Relaxed surfaces of Si2Li3FeO7 (P21)

Miller indices refer to the conventional cell with roughly a = 8.2 Å, b = 4.9 Å, c = 8.2 Å, beta = 120.0°. A slab's termination, or an adsorbate's site, needn't be the most stable one. Unless it was free, the lattice is the bulk crystal's, which may come from another functional.

A (10-1) slab (8 Fe, 24 Li, 56 O and 16 Si atoms), relaxed in r2SCAN:
104
Lattice="8.3587 0 0 0 10.1214 0 0 0 26.7999" pbc="T T F"
Li 5.44 2.603 7.49
Li 5.44 7.663 7.49
O 3.727 3.419 7.645
O 3.727 8.479 7.644
O 5.486 0.74 7.715
O 5.486 5.801 7.715
Li 0.852 0.071 7.945
Li 0.852 5.131 7.945
O 1.056 3.308 7.953
O 1.056 8.369 7.953
O 2.501 1.066 8.088
O 2.501 6.127 8.088
Si 2.44 2.686 8.352
Si 2.44 7.746 8.352
Fe 3.932 0.005 8.476
Fe 3.932 5.066 8.477
O 6.538 3.52 8.581
O 6.538 8.581 8.58
Si 6.484 0.015 8.814
Si 6.484 5.076 8.814
O 7.858 0.738 9.12
Li 8.056 2.634 9.064
O 7.858 5.799 9.121
Li 8.056 7.695 9.064
O 2.785 2.944 9.959
O 2.785 8.005 9.958
O 5.315 0.211 10.116
O 5.315 5.272 10.117
Li 0.286 4.997 10.701
Li 0.286 10.058 10.701
O 0.365 3.13 11.078
O 0.365 8.191 11.078
Si 1.806 2.428 11.191
Si 1.807 7.488 11.191
O 1.767 0.843 11.264
O 1.768 5.903 11.264
Si 5.559 4.88 11.691
Si 5.559 9.94 11.69
Li 7.253 2.36 11.836
Li 7.254 7.42 11.837
O 5.52 3.268 11.898
O 5.52 8.328 11.898
O 7.053 0.373 12.097
O 7.053 5.434 12.097
O 2.569 2.985 12.597
Li 2.475 4.971 12.638
O 2.57 8.046 12.596
Li 2.476 10.032 12.638
O 4.451 0.515 12.674
O 4.451 5.576 12.675
Fe 4.288 2.383 12.998
Fe 4.288 7.444 12.998
Fe 7.806 4.911 13.784
Fe 7.806 9.972 13.783
Li 1.261 2.437 14.147
O 7.643 3.043 14.108
Li 1.261 7.498 14.147
O 7.643 8.104 14.108
O 1.166 0.452 14.19
O 1.166 5.513 14.191
O 5.042 2.9 14.686
O 5.042 7.961 14.686
O 6.574 0.734 14.885
O 6.574 5.795 14.885
Li 4.84 4.887 14.95
Li 4.841 9.948 14.952
Si 6.535 2.346 15.093
Si 6.535 7.406 15.093
O 1.966 3.368 15.524
O 1.967 8.429 15.523
Si 1.928 4.954 15.596
Si 1.928 10.014 15.596
O 3.37 0.595 15.709
O 3.369 5.656 15.709
Li 3.449 2.462 16.085
Li 3.449 7.523 16.084
O 6.78 2.736 16.667
O 6.78 7.797 16.667
O 0.949 0.409 16.828
O 0.949 5.47 16.829
Li 4.037 0.098 17.723
O 4.236 3.263 17.665
Li 4.038 5.159 17.722
O 4.236 8.324 17.665
Si 5.61 2.539 17.97
Si 5.61 7.6 17.97
O 5.556 0.984 18.203
O 5.557 6.045 18.202
Fe 8.163 2.53 18.307
Fe 8.163 7.59 18.308
Si 1.295 0.15 18.435
Si 1.295 5.211 18.436
O 1.235 3.591 18.699
O 1.235 8.652 18.699
O 2.679 0.772 18.834
Li 2.884 2.595 18.841
O 2.68 5.833 18.834
Li 2.884 7.656 18.841
O 0.009 0.883 19.142
O 6.608 3.265 19.069
O 0.01 5.944 19.143
O 6.608 8.325 19.069
Li 6.654 0.066 19.293
Li 6.655 5.127 19.293

A (10-2) slab (12 Fe, 36 Li, 84 O and 24 Si atoms), relaxed in r2SCAN with the first 76 atoms held:
156
Lattice="10.1214 0 0 0 14.1227 0 0 0 28.2486" pbc="T T F"
O 0.667 5.087 11.464
O 5.728 5.087 11.464
Li 2.552 4.833 11.637
Li 7.613 4.833 11.637
Fe 5.059 9.499 11.662
Fe 10.12 9.499 11.662
O 3.449 6.41 11.825
O 8.51 6.41 11.825
Si 5.02 6.425 12.018
Si 10.08 6.425 12.018
O 3.176 9.536 11.972
O 8.237 9.536 11.972
Si 2.489 1.992 12.218
Si 7.55 1.992 12.218
O 0.646 13.003 12.264
O 5.707 13.003 12.264
O 0.918 2.007 12.411
O 5.979 2.007 12.411
Li 0.022 3.584 12.599
Li 5.083 3.584 12.599
Fe 2.529 13.041 12.574
Fe 7.59 13.041 12.574
O 3.197 3.329 12.771
O 8.258 3.329 12.771
O 3.1 0.645 13.024
O 8.16 0.645 13.024
Li 0.004 0.656 13.153
Li 5.065 0.656 13.153
O 0.885 10.099 13.185
O 5.946 10.099 13.185
Si 2.503 10.042 13.391
Si 7.563 10.042 13.391
O 0.386 6.636 13.611
O 5.446 6.636 13.611
O 3.033 11.576 13.699
O 8.094 11.576 13.699
Li 0 11.682 13.915
Li 5.06 11.682 13.915
Li 2.53 4.066 14.334
Li 7.591 4.066 14.334
O 0.503 4.173 14.55
O 5.563 4.173 14.55
O 2.916 9.113 14.637
O 7.977 9.113 14.637
Si 5.033 5.707 14.858
Si 10.094 5.707 14.858
Li 2.535 0.97 15.096
Li 7.595 0.97 15.096
O 3.416 5.65 15.064
O 8.476 5.65 15.064
O 0.569 0.982 15.225
O 5.63 0.982 15.225
O 0.667 12.42 15.477
O 5.728 12.42 15.477
Li 2.552 12.165 15.65
Li 7.613 12.165 15.65
Fe 5.059 2.708 15.675
Fe 10.12 2.708 15.675
O 3.449 13.742 15.838
O 8.51 13.742 15.838
O 3.176 2.746 15.985
O 8.237 2.746 15.985
Si 5.02 13.757 16.031
Si 10.08 13.757 16.031
Si 2.489 9.324 16.231
Si 7.55 9.324 16.231
O 0.646 6.213 16.277
O 5.707 6.213 16.277
O 0.918 9.339 16.424
O 5.979 9.339 16.424
Fe 2.529 6.25 16.587
Fe 7.59 6.25 16.587
Li 0.022 10.916 16.612
Li 5.083 10.916 16.612
O 3.197 10.662 16.784
O 8.258 10.662 16.784
Li 3.116 11.436 7.028
Li 8.177 11.436 7.028
O 4.296 12.708 7.243
O 9.357 12.708 7.244
Li 3.199 0.163 7.329
Li 8.26 0.163 7.33
O 1.332 0.154 7.47
O 6.392 0.154 7.47
Si 0.653 12.847 7.942
Si 5.713 12.847 7.941
O 1.651 11.616 8
O 6.712 11.616 8
O 3.789 1.709 8.277
O 8.85 1.709 8.277
Fe 0.462 1.267 8.737
Fe 5.523 1.267 8.737
O 1.385 2.81 8.928
O 6.446 2.81 8.927
Si 2.973 2.671 9.373
Si 8.033 2.671 9.373
O 0.386 13.417 9.58
O 5.447 13.417 9.58
O 3.576 4.077 9.672
O 8.637 4.077 9.672
Li 0.296 4.356 9.809
Li 5.356 4.356 9.809
Li 2.204 11.304 9.799
Li 7.264 11.304 9.799
O 0.426 10.982 10.527
O 5.487 10.982 10.527
O 2.929 1.653 10.669
O 7.99 1.653 10.669
Si 4.981 12.488 10.869
Si 10.042 12.487 10.869
O 3.36 12.51 10.974
O 8.421 12.51 10.973
O 0.596 7.804 11.288
O 5.657 7.804 11.288
Li 2.454 7.789 11.484
Li 7.515 7.789 11.484
Li 4.985 7.96 16.765
Li 10.045 7.96 16.765
O 3.127 7.945 16.96
O 8.187 7.945 16.96
O 0.829 3.239 17.275
O 5.89 3.239 17.275
Si 2.45 3.261 17.379
Si 7.51 3.261 17.379
O 0.4 14.096 17.579
O 5.46 14.096 17.579
O 2.956 4.766 17.722
O 8.016 4.766 17.722
Li 2.823 11.394 18.439
Li 7.884 11.394 18.439
Li 4.732 4.445 18.451
Li 9.793 4.445 18.451
O 1.042 11.672 18.577
O 6.103 11.672 18.577
O 2.913 2.33 18.669
O 7.974 2.33 18.669
Si 0.439 13.078 18.876
Si 5.499 13.078 18.876
O 3.911 12.94 19.318
O 8.972 12.939 19.318
Fe 2.988 0.359 19.512
Fe 8.048 0.359 19.511
O 1.254 14.039 19.973
O 6.315 14.039 19.973
O 4.176 4.132 20.249
O 9.237 4.132 20.249
Si 3.178 2.901 20.308
Si 8.239 2.901 20.308
O 3.857 1.471 20.78
O 8.918 1.471 20.78
Li 0.664 1.462 20.92
Li 5.725 1.462 20.92
O 1.761 3.041 21.004
O 6.821 3.04 21.005
Li 0.58 4.311 21.222
Li 5.641 4.311 21.222
